Relaxed structures from a DFT study of an adlayer of CH3 on Si-terminated TiSi(210) (axes b < c < a)

They can include metastable forms and reference structures, such as a clean host or a free molecule. Learned potentials proposed many of the starting structures, and made any amorphous part.

A slab (C10H30Si32Ti32), relaxed in rev-vdW-DF2 with the first 36 atoms held:
104
Lattice="10.9641 0 0 -4.5495 8.8918 0 0 0 25" pbc="T T F"
Si -0.157 1.901 6
Si 4.657 3.206 6
Si -2.432 6.347 6
Si 2.382 7.652 6
Ti 2.087 3.151 6.142
Ti 6.984 4.295 6.142
Ti -0.188 7.597 6.142
Ti 4.709 8.741 6.142
Ti 1.447 0.019 6.636
Ti 6.344 1.162 6.636
Ti -0.828 4.465 6.636
Ti 4.069 5.608 6.636
Si 3.774 1.107 6.778
Si 8.588 2.413 6.778
Si 1.499 5.553 6.778
Si 6.313 6.859 6.778
Si 8.401 0.67 8.426
Si 2.251 1.975 8.426
Si 6.126 5.116 8.426
Si -0.024 6.421 8.426
Ti -0.319 1.92 8.568
Ti 4.578 3.064 8.568
Ti -2.594 6.366 8.568
Ti 2.303 7.51 8.568
Ti 7.73 3.234 9.062
Ti 1.663 4.377 9.062
Ti 5.455 7.68 9.062
Ti -0.612 8.823 9.062
Si 6.182 1.181 9.204
Si -0.907 4.322 9.204
Si 3.907 5.627 9.204
Si -3.182 8.768 9.204
Si -0.155 0.744 10.852
Si 3.72 3.885 10.852
Si -2.43 5.19 10.852
Si 1.445 8.331 10.852
Ti 8.242 0.71 10.989
Ti 2.175 1.833 10.972
Ti 5.962 5.129 11.011
Ti -0.085 6.255 10.967
Ti 5.336 2.007 11.503
Ti -0.755 3.15 11.573
Si 1.498 4.364 11.631
Ti 3.018 6.439 11.588
Ti -3.04 7.615 11.597
Si -0.758 8.837 11.552
Si 7.662 3.106 11.727
Si 5.351 7.531 11.667
Si -0.914 7.147 13.18
Ti -0.173 0.57 13.293
Si 1.374 2.615 13.3
Ti 3.534 3.979 13.344
Ti 1.308 8.396 13.319
Si 3.874 8.48 13.309
Si 6.098 3.96 13.385
Ti -2.348 5.001 13.66
Ti 2.966 0.72 13.756
Ti 0.625 5.222 13.842
Ti 5.566 6.416 14.026
Ti 7.906 2.002 14.093
Si 2.985 6.377 14.246
Si 5.21 1.877 14.322
Si -3.147 7.643 14.28
Si -0.635 2.925 14.47
H 10.381 0.467 15.213
H 2.992 3.655 15.333
C 6.204 8.299 15.349
C 2.516 4.664 15.39
H 1.455 8.306 15.404
H 7.565 4.849 15.521
C 8.02 3.833 15.559
C -0.761 5.708 15.559
H -1.843 5.928 15.647
C 2.041 7.378 15.647
H 5.272 7.734 15.553
H -0.945 8.734 15.58
H 1.46 4.451 15.669
H -0.321 6.702 15.705
C -2.044 8.602 15.728
H 7.149 3.214 15.823
H 2.041 0.654 16.068
C 8.116 1.136 16.157
C 5.391 5.717 16.193
H 8.63 0.173 16.254
C 4.854 2.027 16.26
H 1.113 2.543 16.27
C 0.02 2.649 16.299
H 5.194 4.646 16.305
H 2.956 5.132 16.282
H 1.391 6.742 16.253
H 2.834 7.756 16.303
H 6.683 8.32 16.339
H 8.711 3.8 16.407
H -0.529 5.093 16.438
H 3.81 2.279 16.493
H 7.1 0.997 16.552
H -2.102 7.889 16.56
H 5.069 1.048 16.715
H -0.396 1.722 16.711
H 6.345 5.939 16.705
H 5.492 2.771 16.756
H 4.619 6.252 16.779
H 8.611 1.824 16.854
H -0.22 3.445 17.016

A slab (C10H30Si32Ti32), relaxed in rev-vdW-DF2 with the first 36 atoms held:
104
Lattice="10.9641 0 0 -4.5495 8.8918 0 0 0 25" pbc="T T F"
Si -0.157 1.901 6
Si 4.657 3.206 6
Si -2.432 6.347 6
Si 2.382 7.652 6
Ti 2.087 3.151 6.142
Ti 6.984 4.295 6.142
Ti -0.188 7.597 6.142
Ti 4.709 8.741 6.142
Ti 1.447 0.019 6.636
Ti 6.344 1.162 6.636
Ti -0.828 4.465 6.636
Ti 4.069 5.608 6.636
Si 3.774 1.107 6.778
Si 8.588 2.413 6.778
Si 1.499 5.553 6.778
Si 6.313 6.859 6.778
Si 8.401 0.67 8.426
Si 2.251 1.975 8.426
Si 6.126 5.116 8.426
Si -0.024 6.421 8.426
Ti -0.319 1.92 8.568
Ti 4.578 3.064 8.568
Ti -2.594 6.366 8.568
Ti 2.303 7.51 8.568
Ti 7.73 3.234 9.062
Ti 1.663 4.377 9.062
Ti 5.455 7.68 9.062
Ti -0.612 8.823 9.062
Si 6.182 1.181 9.204
Si -0.907 4.322 9.204
Si 3.907 5.627 9.204
Si -3.182 8.768 9.204
Si -0.155 0.744 10.852
Si 3.72 3.885 10.852
Si -2.43 5.19 10.852
Si 1.445 8.331 10.852
Ti 8.242 0.7 11.001
Ti 2.182 1.829 10.982
Ti 5.969 5.143 10.986
Ti -0.108 6.287 11.001
Ti -0.752 3.136 11.548
Ti -3.014 7.593 11.511
Ti 5.315 1.978 11.614
Si 7.624 3.105 11.607
Si 5.378 7.552 11.636
Si 1.5 4.397 11.673
Ti 3.054 6.433 11.652
Si -0.774 8.838 11.689
Ti -0.171 0.589 13.325
Si 1.384 2.65 13.31
Ti 3.598 4.01 13.341
Si 6.151 3.977 13.307
Ti -2.458 4.988 13.322
Si 3.909 8.442 13.335
Si -0.974 7.075 13.355
Ti 1.291 8.416 13.373
Ti 7.963 1.999 13.814
Ti 5.608 6.356 13.917
Ti 2.995 0.852 13.991
Ti 0.746 5.23 14.007
Si -0.786 3.2 14.182
Si -3.114 7.586 14.413
Si 5.352 1.926 14.47
Si 2.988 6.468 14.518
H 0.657 7.937 15.231
H 3.335 3.747 15.282
H 8.031 4.86 15.313
C 4.784 0.079 15.377
H 10.609 0.678 15.351
C 9.993 1.619 15.421
C 8.523 3.857 15.371
C 2.655 4.643 15.385
H 1.651 4.199 15.556
H -0.829 8.748 15.615
H 8.972 1.285 15.723
H 7.714 3.179 15.701
C 2.255 1.606 16.003
H 1.581 2.471 16.003
C 5.639 5.973 16.057
H -1.747 3.931 16.221
C 0.125 5.622 16.151
H -0.862 6.076 16.228
C 3.11 7.465 16.209
H 3.9 8.222 16.156
H 5.179 0.418 16.342
H -0.558 2.1 16.326
C 5.656 2.616 16.272
H 5.942 3.667 16.273
C -2.772 7.413 16.341
H 2.918 5.014 16.385
H 4.815 5.359 16.438
H 6.558 5.486 16.404
H 1.694 0.807 16.5
H 2.173 7.967 16.464
H 5.588 6.939 16.582
H 3.083 1.857 16.685
H 0.843 6.288 16.657
H -2.781 6.368 16.666
H -1.845 7.862 16.707
H 6.423 2.031 16.808
H 4.724 2.528 16.85
H 0.106 4.699 16.762
H -3.61 7.915 16.845
H 3.36 6.786 17.036

A slab (C12H36Si32Ti32), relaxed in rev-vdW-DF2 with the first 36 atoms held:
112
Lattice="10.9641 0 0 -4.5495 8.8918 0 0 0 25" pbc="T T F"
Si -0.157 1.901 6
Si 4.657 3.206 6
Si -2.432 6.347 6
Si 2.382 7.652 6
Ti 2.087 3.151 6.142
Ti 6.984 4.295 6.142
Ti -0.188 7.597 6.142
Ti 4.709 8.741 6.142
Ti 1.447 0.019 6.636
Ti 6.344 1.162 6.636
Ti -0.828 4.465 6.636
Ti 4.069 5.608 6.636
Si 3.774 1.107 6.778
Si 8.588 2.413 6.778
Si 1.499 5.553 6.778
Si 6.313 6.859 6.778
Si 8.401 0.67 8.426
Si 2.251 1.975 8.426
Si 6.126 5.116 8.426
Si -0.024 6.421 8.426
Ti -0.319 1.92 8.568
Ti 4.578 3.064 8.568
Ti -2.594 6.366 8.568
Ti 2.303 7.51 8.568
Ti 7.73 3.234 9.062
Ti 1.663 4.377 9.062
Ti 5.455 7.68 9.062
Ti -0.612 8.823 9.062
Si 6.182 1.181 9.204
Si -0.907 4.322 9.204
Si 3.907 5.627 9.204
Si -3.182 8.768 9.204
Si -0.155 0.744 10.852
Si 3.72 3.885 10.852
Si -2.43 5.19 10.852
Si 1.445 8.331 10.852
Ti 8.247 0.686 10.99
Ti 2.18 1.834 10.993
Ti 5.974 5.141 10.979
Ti -0.093 6.279 10.99
Ti 5.324 1.987 11.613
Ti -0.753 3.157 11.603
Ti 3.055 6.434 11.592
Ti -3.027 7.603 11.604
Si 7.655 3.09 11.665
Si 1.503 4.403 11.678
Si 5.382 7.534 11.682
Si -0.772 8.834 11.671
Ti -0.122 0.577 13.31
Si 1.361 2.643 13.32
Ti 3.6 4.033 13.32
Si 6.14 4.022 13.284
Ti -2.408 5.016 13.326
Si -0.904 7.068 13.319
Ti 1.328 8.435 13.317
Si 3.866 8.456 13.32
Ti 3.016 0.788 13.989
Ti 7.905 1.994 13.996
Ti 0.777 5.242 14.031
Ti 5.638 6.446 14.031
Si 5.31 1.924 14.424
Si -0.782 3.157 14.51
Si 3.05 6.437 14.536
Si -3.043 7.591 14.518
H 10.254 0.577 15.117
H 3.239 3.46 15.112
H 7.875 4.988 15.119
H 0.921 7.965 15.143
C 4.922 0.048 15.287
C 8.317 3.959 15.283
C 2.706 4.438 15.3
C 6.114 8.425 15.271
H 7.413 3.363 15.515
H 5.193 7.844 15.479
H -0.65 8.591 15.515
H 1.692 4.106 15.574
C 2.458 1.246 16.128
C 8.08 1.262 16.118
H 5.243 3.776 16.118
C 5.288 2.697 16.199
H 3.145 4.776 16.243
C 0.29 5.73 16.174
C 5.798 5.82 16.23
H 5.282 0.42 16.256
H 8.845 0.511 16.326
H 2.547 2.316 16.345
C -0.224 2.802 16.349
H 8.814 4.054 16.253
C -2.449 7.213 16.341
H 6.585 8.508 16.254
H 7.137 0.787 16.395
H 1.429 0.98 16.367
H -0.751 5.471 16.37
H 0.405 6.787 16.443
C 3.014 7.105 16.381
H 0.847 2.885 16.503
H 6.554 5.061 16.455
H -1.38 7.339 16.484
H 2.291 7.91 16.494
H 4.846 5.417 16.593
H -2.699 6.191 16.637
H -0.523 1.798 16.664
H 4.396 2.354 16.731
H 8.247 2.068 16.846
H 6.162 2.425 16.799
H 3.97 7.473 16.756
H 3.089 0.744 16.876
H 0.891 5.181 16.912
H 6.02 6.658 16.905
H -0.695 3.512 17.036
H 2.69 6.303 17.053
H -2.944 7.884 17.05

A slab (C12H36Si32Ti32), relaxed in rev-vdW-DF2 with the first 36 atoms held:
112
Lattice="10.9641 0 0 -4.5495 8.8918 0 0 0 25" pbc="T T F"
Si -0.157 1.901 6
Si 4.657 3.206 6
Si -2.432 6.347 6
Si 2.382 7.652 6
Ti 2.087 3.151 6.142
Ti 6.984 4.295 6.142
Ti -0.188 7.597 6.142
Ti 4.709 8.741 6.142
Ti 1.447 0.019 6.636
Ti 6.344 1.162 6.636
Ti -0.828 4.465 6.636
Ti 4.069 5.608 6.636
Si 3.774 1.107 6.778
Si 8.588 2.413 6.778
Si 1.499 5.553 6.778
Si 6.313 6.859 6.778
Si 8.401 0.67 8.426
Si 2.251 1.975 8.426
Si 6.126 5.116 8.426
Si -0.024 6.421 8.426
Ti -0.319 1.92 8.568
Ti 4.578 3.064 8.568
Ti -2.594 6.366 8.568
Ti 2.303 7.51 8.568
Ti 7.73 3.234 9.062
Ti 1.663 4.377 9.062
Ti 5.455 7.68 9.062
Ti -0.612 8.823 9.062
Si 6.182 1.181 9.204
Si -0.907 4.322 9.204
Si 3.907 5.627 9.204
Si -3.182 8.768 9.204
Si -0.155 0.744 10.852
Si 3.72 3.885 10.852
Si -2.43 5.19 10.852
Si 1.445 8.331 10.852
Ti 8.253 0.689 10.989
Ti 2.168 1.84 10.986
Ti 5.971 5.141 11.028
Ti -0.1 6.288 10.986
Ti -0.746 3.152 11.512
Si 7.64 3.098 11.643
Ti 3.049 6.434 11.6
Ti -3.028 7.586 11.595
Ti 5.323 2.001 11.684
Si 1.501 4.414 11.664
Si 5.378 7.53 11.689
Si -0.779 8.843 11.667
Ti -0.12 0.56 13.291
Si 1.351 2.647 13.303
Ti 3.588 4.039 13.33
Ti -2.414 5.034 13.291
Si -0.929 7.086 13.321
Ti 1.307 8.449 13.322
Si 3.852 8.424 13.308
Si 6.158 4.044 13.399
Ti 7.863 1.932 13.904
Ti 2.952 0.79 13.965
Ti 0.735 5.258 14.005
Ti 5.567 6.487 14.088
Si -0.749 3.051 14.309
Si 5.228 1.91 14.473
Si -3.061 7.564 14.548
Si 2.991 6.431 14.559
C 7.443 4.002 14.957
H 10.294 0.635 15.089
H 3.195 3.526 15.136
H 0.816 8 15.139
H 8.255 4.743 15.218
C 4.842 0.088 15.31
C 2.599 4.467 15.31
C 6.086 8.458 15.269
H 7.765 3.011 15.445
H 1.59 4.065 15.514
H 5.134 7.936 15.477
H -0.748 8.655 15.521
H 6.669 4.291 15.667
C 2.247 1.315 16.071
C 7.955 1.317 16.12
C 0.23 5.815 16.11
H 5.007 3.757 16.231
H 5.206 0.408 16.296
H 7.085 0.697 16.33
H 8.838 0.694 16.274
H 1.193 1.115 16.266
H 2.37 2.379 16.303
C 5.143 2.681 16.253
C -0.572 2.969 16.255
H 2.951 4.797 16.292
H -0.76 5.403 16.311
H 0.161 6.877 16.348
H 6.552 8.54 16.252
C 5.587 5.984 16.385
C -2.524 7.172 16.392
C 2.922 7.154 16.377
H -0.673 1.941 16.612
H 0.37 3.363 16.638
H -2.55 6.095 16.589
H 1.965 7.633 16.59
H 3.703 7.878 16.588
H -1.385 3.56 16.699
H 4.776 5.317 16.698
H 6.519 5.528 16.746
H -1.525 7.514 16.654
H 4.272 2.253 16.758
H 6.031 2.45 16.849
H 2.807 0.779 16.853
H 7.995 2.074 16.921
H 0.909 5.389 16.862
H 5.467 6.87 17.023
H 3.034 6.348 17.109
H -3.219 7.635 17.101

A slab (C13H39Si32Ti32), relaxed in rev-vdW-DF2 with the first 36 atoms held:
116
Lattice="10.9641 0 0 -4.5495 8.8918 0 0 0 25" pbc="T T F"
Si -0.157 1.901 6
Si 4.657 3.206 6
Si -2.432 6.347 6
Si 2.382 7.652 6
Ti 2.087 3.151 6.142
Ti 6.984 4.295 6.142
Ti -0.188 7.597 6.142
Ti 4.709 8.741 6.142
Ti 1.447 0.019 6.636
Ti 6.344 1.162 6.636
Ti -0.828 4.465 6.636
Ti 4.069 5.608 6.636
Si 3.774 1.107 6.778
Si 8.588 2.413 6.778
Si 1.499 5.553 6.778
Si 6.313 6.859 6.778
Si 8.401 0.67 8.426
Si 2.251 1.975 8.426
Si 6.126 5.116 8.426
Si -0.024 6.421 8.426
Ti -0.319 1.92 8.568
Ti 4.578 3.064 8.568
Ti -2.594 6.366 8.568
Ti 2.303 7.51 8.568
Ti 7.73 3.234 9.062
Ti 1.663 4.377 9.062
Ti 5.455 7.68 9.062
Ti -0.612 8.823 9.062
Si 6.182 1.181 9.204
Si -0.907 4.322 9.204
Si 3.907 5.627 9.204
Si -3.182 8.768 9.204
Si -0.155 0.744 10.852
Si 3.72 3.885 10.852
Si -2.43 5.19 10.852
Si 1.445 8.331 10.852
Ti 8.222 0.697 11.035
Ti 2.194 1.825 10.956
Ti 5.965 5.124 11.042
Ti -0.108 6.265 10.984
Ti 5.301 1.994 11.539
Ti -0.757 3.149 11.494
Si 1.495 4.442 11.617
Si 5.341 7.579 11.638
Si -0.768 8.762 11.555
Si 7.654 3.068 11.667
Ti 3.025 6.461 11.65
Ti -3.048 7.58 11.682
Si 1.273 2.718 13.134
Si 6.114 3.935 13.341
Si -0.912 7.08 13.336
Ti 1.322 8.302 13.33
Ti -0.002 0.578 13.383
Ti 3.536 4.009 13.396
Ti -2.433 4.95 13.354
Si 3.935 8.551 13.397
Ti 2.862 0.758 13.623
Ti 5.615 6.382 13.785
Ti 0.782 5.222 13.993
Ti 7.883 2.155 14.133
Si 5.188 1.757 14.25
Si -0.665 3.121 14.445
Si -3.121 7.311 14.549
Si 2.94 6.588 14.77
H 2.821 3.152 15.009
C 9.137 0.436 15.071
C 5.229 4.446 15.063
H -2.037 5.162 15.229
H 0.747 8.328 15.171
H 10.226 0.498 15.258
C 1.549 1.025 15.326
C 2.38 4.158 15.27
H 4.278 4.064 15.424
C 8.221 4.297 15.401
H 1.328 3.917 15.466
C 1.784 8.084 15.533
H 2.52 0.584 15.626
H 8.726 1.352 15.61
H 1.622 2.067 15.617
H 5.95 3.823 15.605
H 5.308 5.416 15.551
H 5.213 7.077 15.734
H 6.877 0.103 15.764
H 7.3 4.715 15.799
H 4.254 8.585 15.805
C 6.299 7.124 15.912
H 0.877 0.59 16.063
C 4.544 1.747 16.132
H -1.107 7.767 16.113
H 8.69 3.826 16.25
C 0.237 5.604 16.198
C -2.135 7.418 16.241
H 3.51 2.06 16.28
H 2.777 4.43 16.253
C -0.36 2.767 16.428
H 0.169 6.66 16.432
H 4.652 0.737 16.549
H -0.729 5.198 16.496
H 1.526 7.608 16.479
H 6.401 8.063 16.462
H 6.571 6.325 16.618
H -0.597 1.738 16.713
C 7.391 2.105 16.665
H -2.103 6.43 16.71
C 3.442 6.436 16.733
H 5.151 2.405 16.754
H 0.657 2.968 16.773
H 0.95 5.172 16.914
H 6.847 3.004 16.983
H -0.978 3.418 17.049
H 4.218 5.713 17.013
H -2.618 8.084 16.964
H 6.857 1.232 17.058
H 3.741 7.419 17.128
H 8.35 2.138 17.203
H 2.524 6.157 17.266
